Relaxed crystal structures

TaSiAs (P4/nmm), relaxed in r2SCAN:
{"group": "P4/nmm", "origin": 2, "cell": {"a": 3.353, "c": 8.306}, "sites": [["Si", "2c", 0.25, 0.25, 0.9287], ["Ta", "2c", 0.25, 0.25, 0.2464], ["As", "2c", 0.25, 0.25, 0.6049]]}

TaSiTe (P4/nmm), relaxed in r2SCAN:
{"group": "P4/nmm", "origin": 2, "cell": {"a": 3.528, "c": 10.451}, "sites": [["Si", "2a", 0.75, 0.25, 0], ["Ta", "2c", 0.25, 0.25, 0.1865], ["Te", "2c", 0.25, 0.25, 0.6734]]}

TaSiS (P4/nmm), relaxed in r2SCAN:
{"group": "P4/nmm", "origin": 2, "cell": {"a": 3.352, "c": 9.314}, "sites": [["Si", "2a", 0.75, 0.25, 0], ["Ta", "2c", 0.25, 0.25, 0.2147], ["S", "2c", 0.25, 0.25, 0.6666]]}
